Relaxed point defects in TlK3Pt2Te4 (C2)

Each is one defect in a periodic cell, named by the atoms that it adds and removes. Nearby atoms may have rearranged, and its site needn't be the most stable one. Unless it was free, the lattice is the bulk crystal's, which may come from another functional.

Tl in place of one Te atom (K15Pt10Te19Tl6, charge -2, atomic moments summing to 0.4 μB), relaxed in r2SCAN+rVV10:
50
Lattice="0 -10.0628 0 -7.9548 -5.0314 7.0631 -14.0716 0 -7.0823" pbc="T T T"
Tl -14.009 -7.922 -7.005
Te -12.515 -5.039 -6.275
Pt -15.004 -5.101 -5.365
Te -13.012 -10.032 -4.331
Te -8.576 -5.032 -4.295
K -15.881 -8.052 -3.568
K -15.827 -2.083 -3.587
K -11.367 -7.137 -3.5
K -11.406 -2.919 -3.505
Te -9.622 -10.042 -2.886
Te -18.654 -10.121 -2.754
Te -14.275 -5.081 -2.824
Te -5.379 -5.001 -2.479
Pt -12.257 -10.054 -1.807
Pt -16.727 -5.049 -1.814
Pt -3.562 -0.004 -1.786
Pt -7.927 -5.048 -1.731
Te -19.201 -5.022 -0.863
Tl -14.891 -10.058 -0.831
Te -6.017 -10.048 -0.787
Te -10.423 -5 -0.816
Tl -13.373 -12.773 -0.066
Tl -8.857 -7.948 -0.104
K -13.204 -7.065 -0.051
K -8.862 -2 -0.063
K -17.633 -12.11 0.045
K -21.982 -7.043 -0.011
Tl -17.443 -7.998 0.09
K -4.381 -7.102 0.064
Tl -4.443 -2.964 0.077
Te -11.703 -10.09 0.739
Te -16.059 -5.085 0.739
Te -2.823 -10.093 0.762
Te -7.292 -5.095 0.841
Pt -18.526 -5.056 1.698
Pt -14.07 -10.124 1.849
Pt -5.287 -10.108 1.764
Pt -9.76 -5.044 1.757
Te -7.748 -10.047 2.739
Te -12.219 -4.963 2.704
Te -3.383 -5.038 2.716
K -10.667 -8.017 3.446
K -6.231 -13.059 3.521
K -14.883 -12.973 3.496
K -10.64 -12.087 3.497
K -14.871 -7.142 3.511
K -6.16 -7.121 3.567
Te -9.061 -5.047 4.304
Pt -7.051 -10.065 5.299
Te -9.542 -10.031 6.206

Tl in place of one Pt atom (K15Pt9Te20Tl6, charge +1), loosely relaxed in r2SCAN+rVV10:
50
Lattice="0 -10.0628 0 -7.9548 -5.0314 7.0631 -14.0716 0 -7.0823" pbc="T T T"
Pt -14.964 -5.069 -5.366
Te -8.665 -4.978 -4.328
Te -13.22 -10.027 -4.193
K -15.968 -7.998 -3.61
K -15.912 -2.077 -3.559
K -7.037 -7.985 -3.521
K -11.472 -7.052 -3.47
K -7.019 -2.037 -3.526
K -11.54 -3.014 -3.378
Te -18.692 -10.067 -2.771
Te -14.281 -5.071 -2.823
Te -5.477 -5.01 -2.752
Te -9.857 -10.031 -2.496
Pt -16.727 -5.036 -1.846
Pt -7.931 -5.006 -1.779
Pt -12.351 -10.05 -1.723
Te -19.22 -4.985 -1.075
Te -14.818 -10.084 -0.781
Te -5.985 -10.059 -0.804
Te -10.373 -5.055 -0.793
K -17.582 -12.064 -0.094
Tl -17.473 -8.026 -0.122
K -13.092 -7.111 0.003
K -4.391 -7.056 -0.044
Tl -4.338 -2.893 -0.01
Tl -13.077 -13.031 0.065
Tl -8.706 -7.946 0.138
K -8.763 -2.065 0.08
Te -15.814 -5.02 0.606
Te -20.432 -10.097 0.766
Te -11.686 -10.142 0.835
Te -2.846 -10.073 0.771
Te -7.222 -5.066 0.758
Tl -18.497 -5.195 1.735
Pt -14.157 -10.09 1.77
Pt -5.309 -10.068 1.753
Pt -9.688 -5.075 1.758
Te -7.772 -10.022 2.742
Te -12.148 -5.011 2.728
Te -3.355 -4.996 2.674
K -6.243 -13.009 3.409
K -6.194 -7.094 3.445
K -10.611 -8.011 3.542
K -10.577 -12.125 3.56
Te -9.015 -5.031 4.314
Pt -11.476 -15.08 5.286
Pt -7.064 -10.057 5.294
Te -9.531 -10.071 6.231
K -7.944 -7.06 7.048
Tl -7.951 -12.933 7.05

Tl in place of one Pt atom (K15Pt9Te20Tl6, charge -1), relaxed in r2SCAN+rVV10:
50
Lattice="0 -10.0628 0 -7.9548 -5.0314 7.0631 -14.0716 0 -7.0823" pbc="T T T"
Tl -13.912 -7.927 -6.992
Te -12.482 -5.017 -6.268
Pt -14.974 -5.073 -5.354
Te -8.672 -4.943 -4.31
Te -13.198 -10.06 -4.19
K -15.896 -8.059 -3.717
K -7.094 -7.955 -3.51
K -11.401 -7.201 -3.533
K -15.873 -2.107 -3.511
K -11.55 -3.107 -3.238
Te -18.693 -10.082 -2.805
Te -14.284 -5.163 -2.815
Te -5.485 -4.959 -2.735
Te -9.802 -10.049 -2.433
Pt -3.542 -10.032 -1.779
Pt -16.72 -5.026 -1.83
Pt -7.933 -5.036 -1.758
Pt -12.337 -10.078 -1.685
Te -19.272 -4.781 -1.087
Te -14.81 -10.071 -0.773
Te -6.009 -10.071 -0.829
Te -10.365 -5.159 -0.762
Tl -17.351 -7.744 -0.573
Tl -13.135 -12.984 -0.07
K -17.622 -12.005 -0.021
K -13.204 -7.069 -0.001
K -4.385 -7.066 -0.04
K -21.921 -6.986 0.015
Tl -4.374 -2.91 0.012
Tl -8.826 -8.053 0.099
K -8.809 -2.096 0.092
Te -15.769 -4.749 0.648
Te -2.873 -10.127 0.766
Te -7.212 -5.087 0.78
Te -11.677 -10.058 0.873
Pt -5.34 -10.082 1.736
Tl -18.433 -5.998 1.698
Pt -14.154 -10.049 1.785
Pt -9.679 -5.054 1.783
Te -3.36 -5.053 2.702
Te -12.152 -4.941 2.721
Te -7.786 -10 2.767
K -6.26 -13.004 3.359
K -10.624 -7.948 3.542
K -6.204 -7.057 3.516
K -15.054 -7.008 3.454
K -10.592 -12.07 3.578
Te -9.027 -4.97 4.349
Pt -7.053 -10.038 5.31
Te -9.522 -9.986 6.242

Pt in place of one Te atom (K15Pt11Te19Tl5, charge -2, atomic moments summing to 1.4 μB), relaxed in r2SCAN+rVV10:
50
Lattice="0 -10.0628 0 -7.9548 -5.0314 7.0631 -14.0716 0 -7.0823" pbc="T T T"
Tl -14.008 -7.952 -6.969
K -14.027 -2.048 -7.049
Te -12.514 -5.069 -6.283
Pt -10.638 -10.062 -5.303
Pt -15.003 -5.086 -5.333
Te -13.097 -10.068 -4.265
K -11.395 -2.957 -3.599
K -15.846 -12.078 -3.472
K -15.873 -8.03 -3.547
K -11.439 -7.123 -3.544
Te -18.673 -10.103 -2.775
Te -9.782 -10.045 -2.794
Te -14.305 -5.025 -2.781
Te -5.416 -5.066 -2.661
Pt -7.904 -5.052 -1.773
Pt -16.774 -5.038 -1.772
Pt -12.32 -10.088 -1.726
Te -5.997 -10.062 -0.814
Pt -14.776 -9.893 -0.765
Te -19.248 -4.991 -0.796
Te -10.392 -5.018 -0.828
Tl -13.627 -12.434 -0.256
Tl -17 -8.317 -0.086
Tl -8.836 -7.944 -0.06
K -13.221 -7.061 -0.054
K -17.535 -12.069 -0.033
K -4.378 -7.102 0.026
K -8.859 -2.023 -0.035
Tl -4.421 -2.962 0.068
Te -2.824 -10.13 0.761
Te -11.629 -10.011 0.817
Te -16.141 -5.147 0.793
Te -7.241 -5.073 0.804
Pt -5.29 -10.128 1.743
Pt -9.716 -5.073 1.746
Pt -14.087 -10.056 1.792
Te -16.55 -10.079 2.731
Te -7.75 -10.044 2.721
Te -12.183 -5.003 2.692
Te -3.388 -4.999 2.734
K -14.939 -13.046 3.441
K -10.587 -12.129 3.51
K -10.621 -8.013 3.528
K -14.929 -7.125 3.546
K -6.224 -13.054 3.553
K -6.138 -7.111 3.593
Te -9.016 -5.063 4.299
Pt -7.078 -10.091 5.296
Pt -11.487 -5.057 5.263
Te -9.565 -10.058 6.246

Pt in place of one Te atom (K15Pt11Te19Tl5, charge -1, atomic moments summing to 0.7 μB), loosely relaxed in r2SCAN+rVV10:
50
Lattice="0 -10.0628 0 -7.9548 -5.0314 7.0631 -14.0716 0 -7.0823" pbc="T T T"
Tl -13.98 -7.961 -6.978
K -14.035 -2.046 -7.046
Te -12.503 -5.075 -6.293
Pt -10.647 -10.088 -5.276
Pt -14.985 -5.086 -5.316
Te -13.11 -10.083 -4.213
K -15.885 -8.023 -3.561
K -11.411 -2.971 -3.601
K -15.856 -12.098 -3.471
K -11.441 -7.124 -3.543
Te -18.683 -10.089 -2.784
Te -9.826 -10.058 -2.764
Te -14.297 -5.036 -2.76
Pt -16.764 -5.059 -1.753
Pt -7.906 -5.048 -1.799
Pt -12.31 -10.096 -1.668
Te -5.99 -10.074 -0.83
Pt -14.763 -9.911 -0.787
Te -19.232 -5.047 -0.783
Te -10.386 -5.01 -0.838
Tl -13.606 -12.479 -0.24
K -17.562 -12.079 -0.05
Tl -17.04 -8.257 -0.09
Tl -8.818 -7.921 -0.018
K -4.384 -7.085 0
K -13.218 -7.049 -0.045
K -8.837 -2.017 -0.024
Tl -4.387 -2.932 0.065
Te -2.833 -10.13 0.757
Te -11.623 -10.004 0.849
Te -16.151 -5.124 0.817
Te -7.234 -5.057 0.763
Pt -14.092 -10.051 1.742
Pt -5.301 -10.13 1.735
Pt -9.702 -5.065 1.727
Te -16.562 -10.076 2.698
Te -7.756 -10.041 2.728
Te -12.165 -4.987 2.688
Te -3.37 -5.003 2.753
K -14.976 -13.057 3.467
K -10.566 -12.129 3.518
K -14.948 -7.112 3.526
K -6.219 -13.057 3.55
K -10.611 -7.999 3.561
K -6.158 -7.1 3.569
Te -13.403 -10.089 4.305
Te -9.017 -5.049 4.291
Pt -7.071 -10.094 5.294
Pt -11.481 -5.049 5.259
Te -9.538 -10.083 6.262

Pt in place of one K atom (K14Pt11Te20Tl5, charge +3), relaxed in r2SCAN+rVV10:
50
Lattice="0 -10.0628 0 -7.9548 -5.0314 7.0631 -14.0716 0 -7.0823" pbc="T T T"
K -14.2 -2.04 -6.773
Pt -14.889 -4.972 -5.301
Te -12.991 -9.958 -4.33
Te -17.228 -4.417 -4.266
K -15.824 -8.022 -3.486
K -11.38 -7.02 -3.532
K -11.535 -2.949 -3.54
K -7.014 -2.055 -3.518
Te -18.653 -10.322 -2.859
Te -9.882 -10.045 -2.771
Te -14.266 -4.976 -2.756
Te -5.521 -5.101 -2.74
Pt -12.304 -9.994 -1.774
Pt -7.947 -5.023 -1.766
Pt -16.686 -4.883 -1.774
Pt -3.59 -0.047 -1.732
Te -14.728 -10.104 -0.784
Te -6.033 -10.002 -0.783
Te -19.12 -5.117 -0.792
Te -10.372 -5.004 -0.742
Tl -4.348 -2.912 -0.305
K -17.444 -12.126 -0.122
Tl -21.664 -13.064 0.038
Tl -8.768 -7.92 0.031
K -13.143 -7.066 -0.018
K -4.376 -6.936 0.032
K -8.8 -2.008 -0.014
Tl -13.161 -13.018 0.055
Tl -17.43 -7.995 0.115
Te -20.383 -10.166 0.731
Te -11.624 -10.115 0.776
Te -2.891 -9.963 0.802
Te -16.012 -5.15 0.775
Te -7.228 -5.043 0.78
Pt -14.087 -10.053 1.761
Pt -5.392 -9.96 1.753
Pt -9.692 -5.079 1.807
Pt -18.486 -5.03 1.756
Pt -3.69 -1.966 2.293
Te -16.565 -10.015 2.724
Te -12.16 -5.053 2.749
Te -7.801 -10.009 2.758
K -15.044 -13.074 3.435
K -10.681 -8.107 3.476
K -10.585 -12.173 3.555
K -6.179 -7.097 3.648
K -6.531 -3.116 3.561
Te -9.099 -5.204 4.39
Pt -7.016 -10.212 5.266
Te -9.444 -10.128 6.3

Pt in place of one K atom (K14Pt11Te20Tl5, charge +1), loosely relaxed in r2SCAN+rVV10:
50
Lattice="0 -10.0628 0 -7.9548 -5.0314 7.0631 -14.0716 0 -7.0823" pbc="T T T"
Te -12.537 -4.772 -6.243
Pt -14.972 -5.255 -5.282
Pt -15.342 -8.252 -4.513
Te -13.189 -9.976 -4.323
Te -17.181 -6.326 -4.318
K -11.208 -7.053 -3.621
K -7.075 -1.925 -3.554
K -7.106 -7.934 -3.476
K -11.449 -2.934 -3.543
K -15.867 -2.478 -3.455
Te -9.926 -10.034 -2.889
Te -14.378 -6.294 -2.929
Te -5.48 -4.879 -2.753
Te -18.776 -10.07 -2.688
Pt -12.35 -9.997 -1.822
Pt -16.699 -5.642 -1.838
Pt -7.939 -4.948 -1.77
Pt -3.398 -9.91 -1.593
Te -19.148 -4.948 -0.985
Te -14.778 -10.08 -0.827
Te -10.418 -5.004 -0.793
Te -5.894 -10.065 -0.73
Te -1.674 -4.762 -0.685
Tl -17.456 -8.063 -0.36
K -4.507 -6.996 -0.199
Tl -21.954 -12.743 -0.068
K -8.814 -12.027 -0.058
K -17.706 -11.963 0.032
Tl -8.793 -7.886 0.039
Tl -4.475 -2.828 0.074
Tl -13.175 -12.858 0.241
K -13.182 -6.994 0.212
Te -11.621 -10.052 0.73
Te -16.141 -4.949 0.692
Te -7.277 -5.015 0.795
Te -2.771 -10.017 1.074
Pt -18.632 -14.954 1.613
Pt -14.087 -10.056 1.735
Pt -9.74 -4.962 1.793
Pt -5.307 -9.984 1.857
Te -16.532 -9.924 2.721
Te -7.798 -10.023 2.762
Te -12.133 -4.87 2.924
K -6.239 -12.994 3.486
K -10.557 -11.94 3.604
K -10.568 -7.894 3.556
K -6.362 -7.068 3.579
Te -8.98 -4.853 4.332
Pt -7.163 -9.944 5.356
K -7.927 -6.848 7.029

Pt in place of one K atom (K14Pt11Te20Tl5, charge +2, atomic moments summing to 0.7 μB), relaxed in r2SCAN+rVV10:
50
Lattice="0 -10.0628 0 -7.9548 -5.0314 7.0631 -14.0716 0 -7.0823" pbc="T T T"
K -14.208 -2.036 -6.747
Pt -14.909 -4.979 -5.314
Te -12.985 -9.966 -4.314
K -15.823 -8.008 -3.473
K -11.379 -7.026 -3.546
K -11.513 -2.945 -3.549
K -7.019 -2.062 -3.508
Te -18.642 -10.316 -2.863
Te -9.861 -10.039 -2.766
Te -14.272 -4.946 -2.772
Te -5.509 -5.105 -2.731
Pt -12.289 -10.015 -1.765
Pt -7.94 -5.027 -1.763
Pt -16.693 -4.908 -1.779
Pt -3.572 -0.05 -1.723
Te -14.724 -10.098 -0.785
Te -6.019 -9.994 -0.783
Te -19.149 -5.081 -0.802
Te -10.375 -5.007 -0.757
Tl -4.289 -2.885 -0.308
K -17.441 -12.133 -0.138
Tl -13.172 -13.008 0.026
Tl -8.781 -7.918 0.026
K -13.143 -7.069 -0.028
K -8.798 -2.015 -0.017
Tl -21.762 -13.031 0.074
Tl -17.478 -7.984 0.102
K -4.37 -6.919 0.059
Te -20.381 -10.152 0.728
Te -11.62 -10.126 0.79
Te -2.873 -9.944 0.822
Te -16.017 -5.158 0.773
Te -7.232 -5.052 0.789
Pt -14.085 -10.051 1.766
Pt -5.379 -9.957 1.752
Pt -9.698 -5.095 1.801
Pt -18.488 -5.041 1.752
Pt -3.672 -1.999 2.292
Te -16.562 -10.018 2.726
Te -7.803 -10.007 2.742
Te -12.16 -5.064 2.763
Te -3.205 -4.482 2.8
K -15.04 -13.072 3.433
K -10.668 -8.107 3.47
K -6.515 -13.165 3.565
K -10.571 -12.187 3.567
K -6.182 -7.112 3.667
Te -9.082 -5.211 4.384
Pt -7.016 -10.207 5.259
Te -9.453 -10.092 6.271

Pt in place of one Tl atom (K15Pt11Te20Tl4, charge +1), relaxed in r2SCAN+rVV10:
50
Lattice="0 -10.0628 0 -7.9548 -5.0314 7.0631 -14.0716 0 -7.0823" pbc="T T T"
K -14.034 -2.439 -6.997
Pt -14.93 -5.463 -5.407
Te -13.035 -10.053 -4.337
Te -8.66 -5.004 -4.265
K -15.846 -8.03 -3.656
K -15.86 -12.023 -3.501
K -11.506 -3.012 -3.434
K -11.388 -7.099 -3.303
Te -9.886 -10.12 -2.816
Te -14.4 -5.005 -2.831
Te -18.705 -9.84 -2.711
Pt -16.901 -4.877 -1.928
Pt -12.334 -10.042 -1.788
Pt -3.502 -9.97 -1.667
Pt -7.921 -4.961 -1.704
Te -5.995 -10.084 -0.766
Te -14.8 -9.916 -0.824
Te -19.443 -4.902 -0.798
Te -10.333 -4.918 -0.599
K -17.411 -12.036 -0.067
Tl -4.387 -2.839 -0.11
K -8.817 -11.916 0.038
Tl -8.659 -7.809 0.047
K -4.578 -7.063 0.009
K -13.227 -6.913 0.013
Tl -13.161 -12.811 0.066
Tl -17.585 -7.865 0.091
Te -20.585 -11.261 0.631
Te -16.152 -5.054 0.624
Te -11.682 -9.919 0.781
Te -7.174 -4.868 0.833
Te -2.89 -10.119 0.878
Pt -18.579 -15.079 1.701
Pt -14.162 -10.031 1.745
Pt -5.355 -9.968 1.812
Pt -9.573 -4.837 1.941
Te -3.317 -4.906 2.547
Te -7.813 -9.813 2.803
Te -12.08 -4.933 2.823
K -6.001 -12.859 3.348
K -10.625 -12.03 3.317
K -15.036 -13.061 3.474
K -14.982 -7.043 3.489
K -6.13 -6.907 3.534
K -10.609 -7.916 3.595
Te -13.451 -10.061 4.292
Te -8.933 -4.899 4.612
Pt -7.061 -10.275 5.307
Pt -7.519 -13.197 6.156
Te -9.317 -11.221 6.276

One Tl vacancy (K30Pt20Te40Tl9, charge -1), relaxed in r2SCAN+rVV10:
99
Lattice="2.6938 -5.0314 -14.1378 4.4053 -15.0943 0.0038 -14.0716 0 -7.0823" pbc="T T T"
Te -9.811 -10.046 -20.423
Pt -7.858 -15.028 -19.439
Te -5.907 -10.011 -18.459
Te -10.289 -5.031 -18.469
K -4.385 -17.134 -17.736
K -4.37 -13.029 -17.682
K -8.723 -12.095 -17.697
K -8.744 -7.995 -17.662
K -4.323 -7.059 -17.669
Te -7.16 -15.046 -16.871
Te -2.759 -10.041 -16.897
Te -7.157 -5 -16.882
Pt -0.817 -15.104 -15.906
Pt -5.212 -10.059 -15.904
Pt -0.844 -5.062 -15.914
Pt -9.614 -5.049 -15.912
Te -3.283 -15.098 -14.944
Te -7.678 -10.066 -14.945
Te 1.133 -10.053 -14.929
Te -3.304 -5.023 -14.932
K -6.113 -17.099 -14.151
Tl -10.519 -7.906 -14.158
Tl -1.73 -17.987 -14.139
K 2.773 -17.114 -14.129
Tl -6.17 -12.962 -14.1
Tl 2.773 -12.97 -14.128
K -1.692 -12.079 -14.133
Tl -1.71 -7.912 -14.138
K -6.108 -7.047 -14.119
K 2.698 -6.999 -14.136
Te -0.137 -15.113 -13.352
Te -0.158 -5.073 -13.361
Te -8.949 -15.097 -13.322
Te -4.535 -10.074 -13.346
Te -8.951 -5.026 -13.349
Pt -2.608 -15.094 -12.385
Pt -7.004 -10.071 -12.387
Pt 1.8 -10.051 -12.369
Pt -11.421 -5.024 -12.404
Pt -2.61 -5.037 -12.382
Te -5.067 -15.061 -11.385
Te 3.753 -15.045 -11.363
Te -9.466 -10.011 -11.417
Te -0.659 -10.031 -11.381
Te -5.062 -4.986 -11.384
K 5.437 -18.032 -10.799
K 0.955 -17.123 -10.613
K 0.919 -13.023 -10.607
K -3.499 -12.101 -10.587
K -3.484 -7.979 -10.582
K -7.9 -7.068 -10.585
K 0.945 -7.059 -10.608
K -7.892 -2.953 -10.598
K -12.304 -2.028 -10.612
K -7.99 -12.997 -10.408
Te -1.893 -15.063 -9.836
Te -6.309 -10.018 -9.833
Te 2.496 -10.035 -9.808
Te -10.718 -4.989 -9.846
Te -1.88 -4.986 -9.833
Pt -4.343 -15.122 -8.835
Pt 4.457 -15.092 -8.809
Pt 0.038 -10.072 -8.824
Pt -8.773 -9.994 -8.845
Pt -4.341 -5.019 -8.839
Te -6.799 -15.141 -7.86
Te 1.983 -15.08 -7.865
Te -2.429 -10.07 -7.853
Te -6.809 -5.013 -7.879
Te 1.981 -5.013 -7.887
Tl -0.86 -12.956 -7.077
K -5.325 -12.099 -7.069
Tl -5.368 -7.953 -7.088
K -9.651 -7.017 -7.076
K -0.837 -7.046 -7.072
Tl -9.689 -2.883 -7.079
Tl -0.839 -2.865 -7.125
K -5.223 -2.011 -7.074
K 3.574 -12.079 -7.049
Te -3.658 -15.113 -6.28
Te 0.72 -10.079 -6.263
Te -8.117 -10.039 -6.3
Te -3.678 -5.05 -6.281
Pt 2.647 -15.101 -5.303
Pt -1.744 -10.065 -5.3
Pt -6.145 -5.031 -5.318
Pt -10.525 -0.032 -5.306
Te 0.189 -15.057 -4.331
Te -4.207 -10.039 -4.326
Te 0.2 -5.009 -4.324
K -2.635 -13.023 -3.527
K 1.824 -12.102 -3.468
K 1.798 -7.998 -3.5
K -2.619 -7.077 -3.533
K -2.636 -2.966 -3.544
Te 3.327 -15.092 -2.747
Te -1.048 -10.038 -2.741
Pt 0.901 -5.033 -1.766
Te 2.861 -10.028 -0.764

One K vacancy (K29Pt20Te40Tl10, charge -1), relaxed in r2SCAN+rVV10:
99
Lattice="2.6938 -5.0314 -14.1378 4.4053 -15.0943 0.0038 -14.0716 0 -7.0823" pbc="T T T"
Te -9.842 -10.122 -20.425
Pt -7.861 -15.165 -19.464
Pt -7.868 -5.104 -19.463
Te -10.319 -5.083 -18.461
Te -5.889 -10.057 -18.446
K -4.366 -17.187 -17.678
K -4.409 -13.054 -17.666
K -8.751 -8.147 -17.675
K -4.323 -7.106 -17.668
Te -7.2 -15.057 -16.912
Te -2.735 -10.067 -16.891
Te -7.175 -5.082 -16.907
Pt -0.81 -15.152 -15.906
Pt -5.186 -10.083 -15.897
Pt -9.623 -5.11 -15.905
Pt -0.823 -5.072 -15.9
Te -3.282 -15.136 -14.952
Te -7.646 -10.117 -14.938
Te 1.103 -10.092 -14.945
Te -3.288 -5.056 -14.933
K -6.118 -17.154 -14.166
Tl -6.206 -12.984 -14.229
Tl -10.512 -8 -14.174
Tl -1.732 -18.026 -14.14
K 2.726 -17.133 -14.13
K -1.694 -12.133 -14.142
Tl -1.728 -7.97 -14.144
K -6.102 -7.098 -14.133
K 2.701 -7.087 -14.141
Tl 2.771 -12.977 -14.049
Te -8.955 -15.167 -13.339
Te -0.139 -15.158 -13.345
Te -4.52 -10.112 -13.338
Te -8.946 -5.096 -13.343
Te -0.154 -5.081 -13.339
Pt -2.609 -15.15 -12.391
Pt -6.983 -10.084 -12.383
Pt 1.77 -10.088 -12.385
Pt -11.409 -5.084 -12.376
Pt -2.619 -5.071 -12.375
Te -5.064 -15.113 -11.402
Te 3.783 -15.057 -11.377
Te -9.453 -10.087 -11.43
Te -0.682 -10.064 -11.395
Te -5.08 -5.033 -11.393
K 5.321 -18.082 -10.589
K 0.955 -17.163 -10.61
K -7.901 -13.072 -10.616
K 0.978 -13.059 -10.604
K -3.482 -12.15 -10.608
K -3.514 -8.038 -10.591
K 0.913 -7.102 -10.603
K -7.912 -3.017 -10.589
K -12.296 -2.092 -10.61
K -7.924 -7.121 -10.548
Te -1.906 -15.117 -9.836
Te -6.308 -10.084 -9.816
Te 2.465 -10.058 -9.832
Te -10.732 -5.06 -9.803
Te -1.926 -5.049 -9.819
Pt -8.773 -10.127 -8.858
Pt -4.363 -15.151 -8.846
Pt 4.443 -15.162 -8.827
Pt 0.018 -10.091 -8.844
Pt -4.387 -5.082 -8.837
Te 1.965 -15.154 -7.855
Te -6.828 -15.142 -7.881
Te -2.448 -10.112 -7.858
Te 1.987 -5.086 -7.853
Te -6.852 -5.09 -7.848
K 3.676 -12.153 -7.317
Tl -0.841 -12.995 -7.076
K -5.246 -12.138 -7.072
Tl -5.3 -7.977 -7.066
K -0.84 -7.107 -7.076
Tl -0.848 -2.916 -7.118
K -5.253 -2.075 -7.077
Tl -9.698 -12.973 -7.041
Tl -9.691 -2.965 -7.035
K -9.777 -7.122 -6.838
Te -3.689 -15.165 -6.287
Te -8.083 -10.144 -6.301
Te 0.723 -10.139 -6.294
Te -3.676 -5.1 -6.292
Pt 2.651 -15.141 -5.3
Pt -1.744 -10.12 -5.307
Pt -6.136 -5.056 -5.302
Te 0.195 -15.103 -4.315
Te -4.204 -10.08 -4.319
Te 0.199 -5.056 -4.332
K 1.809 -12.141 -3.589
K -2.619 -3.006 -3.559
K -2.642 -13.078 -3.533
K 1.777 -8.054 -3.523
K -2.614 -7.118 -3.537
Te 3.347 -15.105 -2.74
Te -1.044 -10.086 -2.749
Pt 0.873 -5.061 -1.763
Te 2.836 -10.129 -0.814
